Relaxed structures from a DFT study of these cases:
- the reaction Zr(NMe2)* + F* + HNMe2(g) → Zr(NMe2)2* + HF(g) at a top Zr atom (originally bonded to already come out onto the surface, 6.4 Å from its site, and has 6 F) on fluorinated monoclinic ZrO2(-111), with 18.0 F per nm²
- the reaction Zr(NMe2)2* + 2 F* → Zr vacancy + ZrF2(NMe2)2(g) at a top Zr atom (originally bonded to already come out onto the surface, 6.4 Å from its site, and has 6 F) on fluorinated monoclinic ZrO2(-111), with 18.0 F per nm²
- the reaction Zr* + 4 F* → Zr vacancy + ZrF4(g) at a top Zr atom (originally bonded to already come out onto the surface, 6.4 Å from its site, and has 6 F) on fluorinated monoclinic ZrO2(-111), with 18.0 F per nm²
- the reaction Zr* + 4 F* + 2 HNMe2(g) → Zr vacancy + ZrF2(NMe2)2(g) + 2 HF(g) at a top Zr atom (originally bonded to already come out onto the surface, 6.4 Å from its site, and has 6 F) on fluorinated monoclinic ZrO2(-111), with 18.0 F per nm²
- the reaction Zr(NMe2)* + F* + Ga(NMe2)3(g) → Zr(NMe2)2* + GaF(NMe2)2(g) at a top Zr atom (originally bonded to already come out onto the surface, 6.4 Å from its site, and has 6 F) on fluorinated monoclinic ZrO2(-111), with 18.0 F per nm²
- the reaction Zr* + 4 F* + 2 Ga(NMe2)3(g) → Zr vacancy + ZrF2(NMe2)2(g) + 2 GaF(NMe2)2(g) at a top Zr atom (originally bonded to already come out onto the surface, 6.4 Å from its site, and has 6 F) on fluorinated monoclinic ZrO2(-111), with 18.0 F per nm²
- a top Zr atom (originally bonded to already come out onto the surface, 6.4 Å from its site, and has 6 F) carrying 1 NMe2 (the surface has 1 F fewer) on fluorinated monoclinic ZrO2(-111), with 18.0 F per nm²
- a top Zr atom (originally bonded to already come out onto the surface, 6.4 Å from its site, and has 6 F) carrying 2 NMe2 (the surface has 2 F fewer) on fluorinated monoclinic ZrO2(-111), with 18.0 F per nm²

They can include metastable forms and reference structures, such as a clean host or a free molecule. Learned potentials proposed many of the starting structures, and made any amorphous part.

A slab (C4F46H12N2O48Zr36), relaxed in r2SCAN+rVV10 with the first 48 atoms held:
148
Lattice="11.9703 0 0 -4.9808 11.1149 0 0 0 30" pbc="T T F"
F 9.416 1.998 6.005
F 3.769 5.708 6.004
F -1.879 9.416 6
F 6.556 1.361 6.582
F 0.907 5.067 6.582
F 7.224 8.771 6.582
F 2.499 2.951 6.812
F 8.819 6.657 6.812
F 3.168 10.36 6.813
F -0.054 2.424 6.918
F 6.268 6.127 6.92
F 0.618 9.832 6.919
F 1.662 0.015 7.116
F 7.983 3.722 7.116
F 2.332 7.427 7.116
F 10.669 0.321 7.457
F 5.018 4.027 7.457
F -0.633 7.733 7.457
Zr 9.733 2.516 7.792
Zr 4.082 6.221 7.793
Zr -1.568 9.925 7.79
O 4.276 0.652 7.855
O -1.375 4.358 7.854
O 4.945 8.062 7.856
Zr 6.382 0.217 8.083
Zr 0.73 3.923 8.081
Zr 7.05 7.628 8.082
Zr 3.832 2.529 8.253
Zr -1.818 6.235 8.253
Zr 4.502 9.94 8.254
F 8.421 0.907 8.529
F 2.77 4.612 8.528
F -2.88 8.319 8.529
Zr 0.496 0.382 8.725
Zr 6.815 4.087 8.724
Zr 1.165 7.793 8.724
F 1.828 2.098 8.913
F 8.149 5.802 8.914
F 2.499 9.507 8.915
O 5.924 2.207 8.965
O 0.273 5.912 8.964
O 6.593 9.617 8.966
O -0.662 2.122 9.224
O 5.658 5.827 9.225
O 0.008 9.533 9.225
O 8.57 3.279 9.473
O 2.92 6.984 9.473
O -2.73 10.69 9.473
O 3.826 2.972 10.215
O -1.802 6.608 10.205
O 4.534 10.393 10.184
O 6.609 0.25 10.499
O 0.989 3.916 10.544
O 7.355 7.66 10.505
O 0.236 0.277 10.815
O 6.544 4.018 10.833
O 0.887 7.696 10.842
Zr 5.483 2.052 11.149
Zr -0.054 5.697 11.136
Zr 6.231 9.422 11.131
O 4.927 7.875 11.21
Zr 6.036 6.082 11.316
O 4.214 0.47 11.355
Zr -0.315 2.286 11.351
Zr 0.376 9.78 11.359
O 9.653 1.744 11.527
Zr 8.602 3.578 11.524
O -1.356 4.108 11.513
Zr 2.965 7.244 11.532
O 4.094 5.445 11.564
O -1.585 9.159 11.582
Zr -2.713 10.961 11.567
Zr 8.392 0.154 11.67
Zr -2.859 7.576 11.729
Zr 2.792 3.877 11.833
O 8.114 5.637 12.026
O 2.44 9.342 11.991
O 1.753 1.949 12.1
O 7.263 1.994 12.304
O 1.713 5.667 12.353
O -3.997 9.383 12.395
O -1.14 6.628 12.643
O 5.153 10.321 12.663
O 4.502 2.953 12.766
O -0.416 1.46 13.372
O 6.093 6.441 13.379
O 0.507 10.175 13.423
O 3.461 7.633 13.545
O 8.625 3.741 13.678
O -2.431 11.075 13.745
O 8.1 0.109 13.825
O -3.176 7.371 13.875
O 2.325 3.664 13.998
F 0.904 7.549 13.987
Zr 7.779 5.573 14.149
Zr 2.293 9.256 14.119
Zr 1.407 1.741 14.227
F 0.013 5.012 14.286
Zr 7.696 2.1 14.409
Zr 10.364 0.039 14.477
F 6.361 3.885 14.503
Zr -1.123 6.856 14.612
F 6.386 8.863 14.593
F 5.655 1.45 14.687
Zr -3.406 9.289 14.742
Zr 4.321 3.428 14.844
O 4.007 5.405 14.882
Zr 1.907 5.686 14.882
O -1.341 8.817 14.901
Zr 4.919 7.254 15.05
F -4.585 11.023 15.144
O 9.485 1.661 15.212
F 4.115 9.46 15.248
Zr -0.616 10.771 15.189
F 3.266 1.696 15.401
F -2.493 5.581 15.496
F 0.513 2.401 15.803
F 6.676 6.119 15.769
F 2.696 7.416 15.809
F 1.212 9.724 15.778
F 0.244 6.565 16.115
F -2.442 10.525 16.201
F 8.247 8.299 16.348
F 7.505 2.398 16.47
F 2.016 4.632 16.461
F 4.902 3.361 16.657
F 5.488 11.11 16.74
F 4.855 0.268 16.931
F 5.046 7.647 16.909
Zr 9.24 1.529 17.397
H 3.626 9.618 17.828
H -0.378 4.295 17.861
H -0.164 2.56 18.037
H 1.897 9.805 18.197
N 9.817 3.219 18.299
H 9.314 5.259 18.293
C -0.719 3.422 18.428
C 2.91 10.076 18.512
N 8.052 0.408 18.555
H 7.959 4.164 18.578
C 9.019 4.326 18.788
H 6.066 0.838 19.107
C 7.089 1.042 19.442
H 7.226 2.127 19.457
H -0.434 3.549 19.479
H 3.084 9.65 19.508
H 9.14 4.462 19.869
H 7.206 0.676 20.469

A slab (C4F46H12N2O48Zr36), relaxed in r2SCAN+rVV10 with the first 48 atoms held:
148
Lattice="11.9703 0 0 -4.9808 11.1149 0 0 0 30" pbc="T T F"
F 9.416 1.998 6.005
F 3.769 5.708 6.004
F -1.879 9.416 6
F 6.556 1.361 6.582
F 0.907 5.067 6.582
F 7.224 8.771 6.582
F 2.499 2.951 6.812
F 8.819 6.657 6.812
F 3.168 10.36 6.813
F -0.054 2.424 6.918
F 6.268 6.127 6.92
F 0.618 9.832 6.919
F 1.662 0.015 7.116
F 7.983 3.722 7.116
F 2.332 7.427 7.116
F 10.669 0.321 7.457
F 5.018 4.027 7.457
F -0.633 7.733 7.457
Zr 9.733 2.516 7.792
Zr 4.082 6.221 7.793
Zr -1.568 9.925 7.79
O 4.276 0.652 7.855
O -1.375 4.358 7.854
O 4.945 8.062 7.856
Zr 6.382 0.217 8.083
Zr 0.73 3.923 8.081
Zr 7.05 7.628 8.082
Zr 3.832 2.529 8.253
Zr -1.818 6.235 8.253
Zr 4.502 9.94 8.254
F 8.421 0.907 8.529
F 2.77 4.612 8.528
F -2.88 8.319 8.529
Zr 0.496 0.382 8.725
Zr 6.815 4.087 8.724
Zr 1.165 7.793 8.724
F 1.828 2.098 8.913
F 8.149 5.802 8.914
F 2.499 9.507 8.915
O 5.924 2.207 8.965
O 0.273 5.912 8.964
O 6.593 9.617 8.966
O -0.662 2.122 9.224
O 5.658 5.827 9.225
O 0.008 9.533 9.225
O 8.57 3.279 9.473
O 2.92 6.984 9.473
O -2.73 10.69 9.473
O 3.832 2.96 10.21
O -1.794 6.627 10.198
O 4.517 10.382 10.199
O 6.619 0.24 10.52
O 0.992 3.913 10.542
O 7.34 7.672 10.51
O 0.241 0.28 10.805
O 6.537 4.006 10.844
O 0.896 7.711 10.839
Zr -0.062 5.693 11.138
Zr 5.505 2.047 11.16
Zr 6.19 9.449 11.161
Zr 6.047 6.078 11.328
O 4.925 7.872 11.263
Zr 0.403 9.772 11.345
O 4.221 0.463 11.38
Zr -0.319 2.285 11.35
O 9.657 1.747 11.507
Zr 8.595 3.573 11.54
O -1.352 4.114 11.498
Zr 2.965 7.247 11.533
Zr -2.702 10.966 11.522
O 4.091 5.441 11.567
O -1.581 9.168 11.603
Zr 8.422 0.159 11.745
Zr -2.871 7.559 11.705
Zr 2.788 3.874 11.806
O 8.123 5.65 12.006
O 2.475 9.335 12.047
O 1.777 1.925 12.092
O 1.7 5.682 12.345
O 7.258 1.967 12.351
O -3.989 9.405 12.38
O -1.153 6.64 12.636
O 5.187 10.358 12.71
O 4.452 2.926 12.752
O -0.396 1.489 13.359
O 6.113 6.405 13.384
O 0.543 10.167 13.4
O 8.625 3.762 13.609
O 3.383 7.536 13.585
O -2.455 11.064 13.848
O 8.134 0.121 13.911
O -3.198 7.365 13.875
F 0.854 7.632 13.94
O 2.297 3.693 13.962
Zr 1.368 1.804 14.217
Zr 7.807 5.506 14.189
Zr 2.311 9.261 14.181
F 6.285 3.893 14.308
F 0.023 5.087 14.28
Zr 7.659 2.138 14.514
Zr 10.288 0.166 14.625
F 5.554 1.464 14.633
Zr -1.127 6.922 14.599
F 6.439 8.762 14.577
Zr -3.476 9.292 14.565
Zr 4.284 3.447 14.807
Zr 1.926 5.793 14.799
O 4.013 5.416 14.891
O -1.439 8.912 14.889
Zr 4.959 7.235 15.008
Zr -0.621 10.816 15.006
O 9.59 1.904 15.086
F 4.216 9.393 15.183
F -4.588 11.045 15.183
F 3.212 1.707 15.434
F -2.439 5.646 15.492
F 0.453 2.487 15.772
F 6.739 6.162 15.778
F 2.593 7.562 15.794
F 1.173 9.907 15.783
F 7.989 3.576 16.122
F 0.24 6.656 16.081
F 7.444 1.198 16.318
F 2.041 4.716 16.375
F -3.672 8.828 16.411
F 5.034 3.267 16.554
F -1.107 10.753 16.843
F 4.967 7.434 16.901
N 10.197 0.213 17.022
Zr 9.276 2.231 17.291
H 3.336 10.343 17.292
H 0.179 1.004 17.387
H 4.754 9.367 17.72
C 4.328 10.368 17.736
C 11.464 0.264 17.794
H 6.982 10.405 17.791
H 0.518 3.184 17.98
H 0.161 4.905 18.045
N -1.529 3.65 18.093
H -2.173 5.656 18.284
C -0.144 3.923 18.421
H 8.503 4.47 18.424
C 9.555 4.659 18.669
H 11.26 0.52 18.843
F 8.227 1.869 18.85
H 4.211 10.676 18.779
H -0.006 3.921 19.51
H 9.633 4.674 19.763

A slab (C4F46H12N2O48Zr36), relaxed in r2SCAN+rVV10 with the first 48 atoms held:
148
Lattice="11.9703 0 0 -4.9808 11.1149 0 0 0 30" pbc="T T F"
F 9.416 1.998 6.005
F 3.769 5.708 6.004
F -1.879 9.416 6
F 6.556 1.361 6.582
F 0.907 5.067 6.582
F 7.224 8.771 6.582
F 2.499 2.951 6.812
F 8.819 6.657 6.812
F 3.168 10.36 6.813
F -0.054 2.424 6.918
F 6.268 6.127 6.92
F 0.618 9.832 6.919
F 1.662 0.015 7.116
F 7.983 3.722 7.116
F 2.332 7.427 7.116
F 10.669 0.321 7.457
F 5.018 4.027 7.457
F -0.633 7.733 7.457
Zr 9.733 2.516 7.792
Zr 4.082 6.221 7.793
Zr -1.568 9.925 7.79
O 4.276 0.652 7.855
O -1.375 4.358 7.854
O 4.945 8.062 7.856
Zr 6.382 0.217 8.083
Zr 0.73 3.923 8.081
Zr 7.05 7.628 8.082
Zr 3.832 2.529 8.253
Zr -1.818 6.235 8.253
Zr 4.502 9.94 8.254
F 8.421 0.907 8.529
F 2.77 4.612 8.528
F -2.88 8.319 8.529
Zr 0.496 0.382 8.725
Zr 6.815 4.087 8.724
Zr 1.165 7.793 8.724
F 1.828 2.098 8.913
F 8.149 5.802 8.914
F 2.499 9.507 8.915
O 5.924 2.207 8.965
O 0.273 5.912 8.964
O 6.593 9.617 8.966
O -0.662 2.122 9.224
O 5.658 5.827 9.225
O 0.008 9.533 9.225
O 8.57 3.279 9.473
O 2.92 6.984 9.473
O -2.73 10.69 9.473
O 3.838 2.99 10.201
O -1.81 6.62 10.209
O 4.524 10.384 10.18
O 6.602 0.244 10.486
O 0.983 3.914 10.505
O 7.365 7.657 10.528
O 0.243 0.275 10.809
O 6.538 4.013 10.845
O 0.886 7.711 10.829
Zr 5.514 2.049 11.143
Zr -0.068 5.698 11.12
Zr 6.228 9.417 11.117
O 4.933 7.867 11.205
Zr -0.319 2.289 11.338
Zr 0.37 9.766 11.316
O 4.213 0.471 11.352
Zr 6.052 6.074 11.363
O 9.668 1.734 11.528
O -1.342 4.104 11.509
Zr 2.969 7.26 11.541
Zr -2.715 10.967 11.544
Zr 8.592 3.569 11.561
O 4.107 5.452 11.628
O -1.598 9.164 11.586
Zr 8.377 0.168 11.685
Zr 2.757 3.892 11.774
Zr -2.878 7.56 11.767
O 2.412 9.349 12.028
O 1.754 1.974 12.1
O 8.124 5.621 12.069
O 7.27 1.978 12.327
O 1.703 5.686 12.294
O -3.993 9.405 12.422
O -1.136 6.634 12.641
O 5.142 10.33 12.619
O 4.406 2.908 12.715
O -0.36 1.429 13.367
O 6.158 6.5 13.408
O 0.473 10.167 13.394
O 3.516 7.719 13.555
O 8.725 3.713 13.653
O 8.095 0.079 13.822
O -2.421 11.11 13.767
O -3.18 7.37 13.929
O 2.33 3.709 14.009
F 0.928 7.578 13.982
F 6.279 3.938 14.061
Zr 2.317 9.284 14.173
Zr 1.399 1.791 14.253
F 0.051 5.049 14.301
Zr 7.821 5.475 14.26
Zr 10.381 0.021 14.418
F 5.589 1.462 14.546
Zr 7.834 2.095 14.579
Zr -1.102 6.891 14.593
F 6.401 8.926 14.598
Zr 4.353 3.464 14.678
O -1.339 8.87 14.815
Zr -3.398 9.305 14.752
O 4.002 5.429 14.913
Zr -0.627 10.828 14.947
Zr 1.905 5.693 14.994
Zr 4.966 7.273 15.027
O 9.594 1.561 15.231
F 4.152 9.535 15.329
F -4.601 11.054 15.296
F 3.338 1.753 15.429
F -2.409 5.629 15.519
F 0.595 2.507 15.825
F 6.651 6.118 15.793
F 2.658 7.516 15.789
F 1.095 9.955 15.81
F 7.79 3.806 15.964
F 0.252 6.619 16.128
F -2.226 10.572 16.238
F 7.162 1.449 16.412
F -3.716 8.414 16.398
F 5.222 3.363 16.484
F 2.044 4.688 16.581
F 5.06 7.68 16.881
H 5.128 0.587 17.302
H -1.36 3.299 17.588
Zr 7.012 3.065 17.947
H 10.067 0.906 18.06
H 9.506 4.548 18.198
C 4.841 0.794 18.346
H 3.8 1.147 18.351
C 9.929 3.561 18.409
N 8.874 2.571 18.562
F 6.779 4.82 18.694
C 9.391 1.255 18.857
N 5.761 1.758 18.885
H -0.103 10.948 18.877
H 8.577 0.535 18.953
H -1.448 3.65 19.328
H 9.968 1.25 19.792
C 5.535 2.026 20.296
H 4.516 2.39 20.487
H 6.23 2.793 20.655
H 5.699 1.128 20.905

A slab (C4F46H12N2O48Zr36), relaxed in r2SCAN+rVV10 with the first 48 atoms held:
148
Lattice="11.9703 0 0 -4.9808 11.1149 0 0 0 30" pbc="T T F"
F 9.416 1.998 6.005
F 3.769 5.708 6.004
F -1.879 9.416 6
F 6.556 1.361 6.582
F 0.907 5.067 6.582
F 7.224 8.771 6.582
F 2.499 2.951 6.812
F 8.819 6.657 6.812
F 3.168 10.36 6.813
F -0.054 2.424 6.918
F 6.268 6.127 6.92
F 0.618 9.832 6.919
F 1.662 0.015 7.116
F 7.983 3.722 7.116
F 2.332 7.427 7.116
F 10.669 0.321 7.457
F 5.018 4.027 7.457
F -0.633 7.733 7.457
Zr 9.733 2.516 7.792
Zr 4.082 6.221 7.793
Zr -1.568 9.925 7.79
O 4.276 0.652 7.855
O -1.375 4.358 7.854
O 4.945 8.062 7.856
Zr 6.382 0.217 8.083
Zr 0.73 3.923 8.081
Zr 7.05 7.628 8.082
Zr 3.832 2.529 8.253
Zr -1.818 6.235 8.253
Zr 4.502 9.94 8.254
F 8.421 0.907 8.529
F 2.77 4.612 8.528
F -2.88 8.319 8.529
Zr 0.496 0.382 8.725
Zr 6.815 4.087 8.724
Zr 1.165 7.793 8.724
F 1.828 2.098 8.913
F 8.149 5.802 8.914
F 2.499 9.507 8.915
O 5.924 2.207 8.965
O 0.273 5.912 8.964
O 6.593 9.617 8.966
O -0.662 2.122 9.224
O 5.658 5.827 9.225
O 0.008 9.533 9.225
O 8.57 3.279 9.473
O 2.92 6.984 9.473
O -2.73 10.69 9.473
O 3.838 2.974 10.207
O -1.799 6.628 10.195
O 4.514 10.373 10.208
O 6.632 0.236 10.521
O 0.988 3.92 10.53
O 7.339 7.675 10.518
O 0.235 0.277 10.812
O 6.538 4.005 10.844
O 0.901 7.715 10.834
Zr -0.07 5.693 11.123
Zr 5.505 2.044 11.157
Zr 6.207 9.45 11.175
O 4.22 0.466 11.335
Zr 6.048 6.081 11.321
O 4.92 7.879 11.275
Zr 0.393 9.774 11.321
Zr -0.32 2.288 11.352
O 9.655 1.74 11.519
Zr 8.593 3.569 11.544
O -1.356 4.108 11.493
Zr 2.964 7.251 11.534
Zr -2.71 10.963 11.53
O 4.092 5.449 11.577
O -1.575 9.165 11.575
Zr -2.874 7.577 11.727
Zr 8.424 0.15 11.755
Zr 2.785 3.876 11.798
O 8.118 5.645 12.01
O 1.763 1.946 12.07
O 2.449 9.335 12.091
O 1.7 5.683 12.338
O 7.257 1.964 12.36
O -3.978 9.402 12.411
O -1.163 6.616 12.618
O 4.454 2.924 12.748
O 5.191 10.354 12.726
O -0.396 1.521 13.386
O 6.121 6.438 13.372
O 0.501 10.224 13.388
O 8.634 3.753 13.625
O 3.353 7.528 13.61
O -2.408 11.107 13.728
O 8.122 0.112 13.925
O -3.191 7.37 13.875
F 0.843 7.642 13.887
O 2.311 3.697 13.963
Zr 1.395 1.796 14.205
Zr 7.814 5.519 14.178
Zr 2.272 9.267 14.212
F 6.297 3.897 14.303
F 0.043 5.075 14.274
Zr 7.66 2.132 14.519
Zr 10.308 0.15 14.633
F 5.558 1.463 14.636
Zr -1.133 6.884 14.575
F 6.478 8.791 14.66
O -1.349 8.874 14.746
Zr -3.401 9.29 14.721
Zr 4.294 3.472 14.794
Zr 1.943 5.835 14.767
O 4.015 5.439 14.879
Zr -0.669 10.828 14.92
Zr 4.985 7.252 14.976
F -4.563 11.031 15.14
O 9.571 1.865 15.155
F 4.209 9.381 15.161
F 3.271 1.707 15.425
F -2.454 5.611 15.479
F 0.572 2.428 15.826
F 6.708 6.119 15.76
F 2.492 7.668 15.786
F 1.02 9.954 15.821
F 0.233 6.678 16.055
F 7.984 3.51 16.18
F -2.242 10.543 16.23
F 7.393 1.12 16.312
F 2.041 4.789 16.366
F -3.596 8.341 16.372
F 5.034 3.27 16.549
H -0.808 4.176 16.622
F 4.897 7.349 16.874
N 10.261 0.121 17.03
Zr 9.165 2.08 17.345
H 3.387 10.268 17.318
H 0.266 0.848 17.384
H 4.797 9.247 17.64
H 7.05 10.211 17.646
C 11.558 0.08 17.747
C -0.738 4.273 17.705
C 4.399 10.255 17.722
H 0.316 4.154 17.969
H -1.055 5.284 17.988
N 10.409 3.275 18.368
H 11.396 0.252 18.817
H 4.33 10.504 18.785
F 8.176 1.564 18.891
C -1.46 3.377 19.815
H -0.428 3.192 20.138
H -1.737 4.383 20.153
H 9.854 2.656 20.3

A slab (C4F46H12N2O48Zr36), relaxed in r2SCAN+rVV10 with the first 48 atoms held:
148
Lattice="11.9703 0 0 -4.9808 11.1149 0 0 0 30" pbc="T T F"
F 9.416 1.998 6.005
F 3.769 5.708 6.004
F -1.879 9.416 6
F 6.556 1.361 6.582
F 0.907 5.067 6.582
F 7.224 8.771 6.582
F 2.499 2.951 6.812
F 8.819 6.657 6.812
F 3.168 10.36 6.813
F -0.054 2.424 6.918
F 6.268 6.127 6.92
F 0.618 9.832 6.919
F 1.662 0.015 7.116
F 7.983 3.722 7.116
F 2.332 7.427 7.116
F 10.669 0.321 7.457
F 5.018 4.027 7.457
F -0.633 7.733 7.457
Zr 9.733 2.516 7.792
Zr 4.082 6.221 7.793
Zr -1.568 9.925 7.79
O 4.276 0.652 7.855
O -1.375 4.358 7.854
O 4.945 8.062 7.856
Zr 6.382 0.217 8.083
Zr 0.73 3.923 8.081
Zr 7.05 7.628 8.082
Zr 3.832 2.529 8.253
Zr -1.818 6.235 8.253
Zr 4.502 9.94 8.254
F 8.421 0.907 8.529
F 2.77 4.612 8.528
F -2.88 8.319 8.529
Zr 0.496 0.382 8.725
Zr 6.815 4.087 8.724
Zr 1.165 7.793 8.724
F 1.828 2.098 8.913
F 8.149 5.802 8.914
F 2.499 9.507 8.915
O 5.924 2.207 8.965
O 0.273 5.912 8.964
O 6.593 9.617 8.966
O -0.662 2.122 9.224
O 5.658 5.827 9.225
O 0.008 9.533 9.225
O 8.57 3.279 9.473
O 2.92 6.984 9.473
O -2.73 10.69 9.473
O 3.842 2.953 10.2
O -1.815 6.648 10.215
O 4.532 10.391 10.2
O 6.672 0.235 10.538
O 1 3.951 10.532
O 7.346 7.631 10.589
O 0.226 0.3 10.834
O 6.555 4.006 10.821
O 0.899 7.707 10.84
Zr 5.545 2.021 11.137
Zr -0.131 5.748 11.161
Zr 6.238 9.438 11.17
O 4.245 0.467 11.288
Zr -0.258 2.358 11.287
O -1.402 4.143 11.338
O 4.917 7.874 11.272
Zr 0.388 9.782 11.344
Zr 6.039 6.069 11.364
Zr 8.617 3.543 11.486
Zr 2.979 7.264 11.497
O 9.751 1.743 11.617
O 4.06 5.45 11.574
O -1.572 9.149 11.578
Zr -2.692 10.979 11.569
Zr 8.471 0.14 11.771
Zr 2.801 3.833 11.784
Zr -2.834 7.574 11.831
O 1.733 1.925 12.088
O 8.095 5.554 12.117
O 2.474 9.306 12.052
O 7.346 1.989 12.33
O 1.668 5.683 12.367
O -3.965 9.406 12.388
O 4.539 2.975 12.668
O -1.156 6.564 12.734
O 5.165 10.299 12.701
F -0.256 2.677 13.386
O 6.021 6.411 13.423
O 0.468 10.125 13.385
O 2.692 0.083 13.66
F 8.858 3.672 13.686
O 3.263 7.413 13.656
O 2.445 3.742 13.932
O -3.256 7.426 13.933
O 8.086 0.006 13.95
F 0.767 7.581 14.148
Zr 2.144 9.232 14.146
Zr 7.702 5.537 14.199
Zr 1.422 1.758 14.319
O 0.182 0.136 14.382
Zr 7.506 1.996 14.546
O 6.564 3.845 14.528
Zr 2.105 5.759 14.452
O 5.613 1.399 14.568
F 6.244 8.817 14.631
Zr 4.566 3.345 14.717
Zr -3.539 9.482 14.675
Zr -1.255 7.004 14.835
Zr 5.234 10.857 14.755
F 0.179 5.287 14.869
O -1.481 8.997 14.853
F 9.632 1.678 15.004
O 4.058 5.311 15.094
Zr -0.668 10.917 15.108
Zr 4.882 7.166 15.221
F 3.93 9.196 15.346
F 3.263 1.845 15.388
F 9.387 5.501 15.454
F 6.708 6.268 15.835
F 1.114 9.816 15.795
F 0.756 2.543 15.92
F 2.475 7.096 15.952
F -2.687 10.861 16.036
F -3.822 8.547 16.318
F 7.446 1.711 16.517
F -0.55 7.086 16.605
F 5.644 10.647 16.602
F 5.035 3.147 16.68
F 4.709 0.427 16.962
F 4.897 7.47 17.079
H 8.866 4.355 18.082
H 3.3 9.922 18.089
H 8.876 0.457 18.342
Zr 5.977 1.842 18.317
H 6.694 5.475 18.422
H 9.041 2.647 18.53
H 1.008 9.35 18.736
N 7.115 3.437 18.827
C 8.553 3.585 18.804
C 3.258 10.792 18.761
N 6.882 0.144 18.934
H 5.357 4.559 19.138
C 6.442 4.687 19.145
F 4.378 2.047 19.354
C 1.027 10.204 19.427
H 0.002 10.566 19.544
H 3.7 10.481 19.717
H 8.941 3.886 19.785
H 6.725 5.047 20.142
H 1.362 9.84 20.405

A slab (C4F46H12N2O48Zr36), relaxed in r2SCAN+rVV10 with the first 48 atoms held:
148
Lattice="11.9703 0 0 -4.9808 11.1149 0 0 0 30" pbc="T T F"
F 9.416 1.998 6.005
F 3.769 5.708 6.004
F -1.879 9.416 6
F 6.556 1.361 6.582
F 0.907 5.067 6.582
F 7.224 8.771 6.582
F 2.499 2.951 6.812
F 8.819 6.657 6.812
F 3.168 10.36 6.813
F -0.054 2.424 6.918
F 6.268 6.127 6.92
F 0.618 9.832 6.919
F 1.662 0.015 7.116
F 7.983 3.722 7.116
F 2.332 7.427 7.116
F 10.669 0.321 7.457
F 5.018 4.027 7.457
F -0.633 7.733 7.457
Zr 9.733 2.516 7.792
Zr 4.082 6.221 7.793
Zr -1.568 9.925 7.79
O 4.276 0.652 7.855
O -1.375 4.358 7.854
O 4.945 8.062 7.856
Zr 6.382 0.217 8.083
Zr 0.73 3.923 8.081
Zr 7.05 7.628 8.082
Zr 3.832 2.529 8.253
Zr -1.818 6.235 8.253
Zr 4.502 9.94 8.254
F 8.421 0.907 8.529
F 2.77 4.612 8.528
F -2.88 8.319 8.529
Zr 0.496 0.382 8.725
Zr 6.815 4.087 8.724
Zr 1.165 7.793 8.724
F 1.828 2.098 8.913
F 8.149 5.802 8.914
F 2.499 9.507 8.915
O 5.924 2.207 8.965
O 0.273 5.912 8.964
O 6.593 9.617 8.966
O -0.662 2.122 9.224
O 5.658 5.827 9.225
O 0.008 9.533 9.225
O 8.57 3.279 9.473
O 2.92 6.984 9.473
O -2.73 10.69 9.473
O 3.852 2.97 10.198
O -1.814 6.657 10.213
O 4.536 10.383 10.197
O 6.677 0.24 10.536
O 1.003 3.951 10.534
O 7.346 7.634 10.59
O 0.226 0.302 10.83
O 6.549 4.006 10.825
O 0.895 7.708 10.835
Zr 5.556 2.017 11.135
O 4.241 0.462 11.244
Zr -0.134 5.751 11.161
Zr 6.237 9.439 11.173
Zr -0.263 2.362 11.283
O -1.406 4.149 11.322
O 4.909 7.869 11.261
Zr 0.383 9.785 11.335
Zr 6.041 6.074 11.374
Zr 8.609 3.555 11.491
Zr 2.976 7.267 11.5
O 9.754 1.755 11.616
O 4.071 5.439 11.624
O -1.565 9.151 11.591
Zr -2.691 10.982 11.557
Zr 8.48 0.152 11.758
Zr 2.792 3.825 11.776
Zr -2.839 7.576 11.83
O 1.733 1.921 12.079
O 8.092 5.566 12.114
O 2.45 9.302 12.051
O 7.352 1.999 12.346
O 1.667 5.692 12.361
O -3.961 9.413 12.388
O 4.488 2.861 12.677
O -1.157 6.563 12.734
O 5.188 10.295 12.702
F -0.213 2.741 13.375
O 6.047 6.49 13.427
O 0.472 10.223 13.384
O 2.694 0.09 13.659
F 8.891 3.718 13.691
O 3.262 7.44 13.668
O 8.116 0.015 13.854
O 2.455 3.759 13.925
O -3.251 7.441 13.931
F 0.77 7.619 14.121
Zr 2.141 9.286 14.143
Zr 7.702 5.537 14.211
Zr 1.423 1.768 14.308
O 6.512 3.874 14.277
O 0.184 0.15 14.4
Zr 2.111 5.774 14.443
Zr 7.611 2.024 14.574
Zr 4.592 3.366 14.673
F 6.244 8.846 14.674
Zr -3.542 9.495 14.666
O 5.71 1.439 14.789
F 9.767 1.726 14.822
Zr -1.252 7.027 14.827
O -1.478 9.023 14.829
Zr 5.211 10.869 14.772
F 0.187 5.323 14.888
O 4.072 5.321 15.085
Zr -0.678 10.931 15.093
Zr 4.886 7.18 15.194
F 3.29 1.836 15.347
F 3.905 9.214 15.358
F 9.395 5.535 15.459
F 6.682 6.213 15.848
F 1.027 9.775 15.79
F 0.81 2.549 15.935
F 2.451 7.066 15.972
F -2.658 10.86 16.049
F 7.843 0.676 16.194
F -3.794 8.543 16.311
F 7.682 3.019 16.417
F -0.565 7.15 16.606
F 5.642 10.698 16.623
F 5.009 3.132 16.691
F 4.682 0.466 17.045
F 4.906 7.5 17.058
Zr 6.395 1.672 17.648
H 6.388 4.64 17.95
H 3.791 10.475 18.516
H 1.709 9.057 18.556
N 6.77 0.037 18.721
H 8.595 1.108 18.656
H 0.15 9.867 18.794
C 8.187 0.143 19.014
C 6.409 4.387 19.008
C 1.203 9.883 19.073
N 6.401 2.941 19.218
H 7.309 4.839 19.443
H 5.537 4.853 19.483
H 8.386 0.121 20.093
H 1.279 9.698 20.152
C 6.484 2.632 20.634
H 6.451 1.556 20.793
H 7.409 3.03 21.073
H 5.645 3.087 21.176
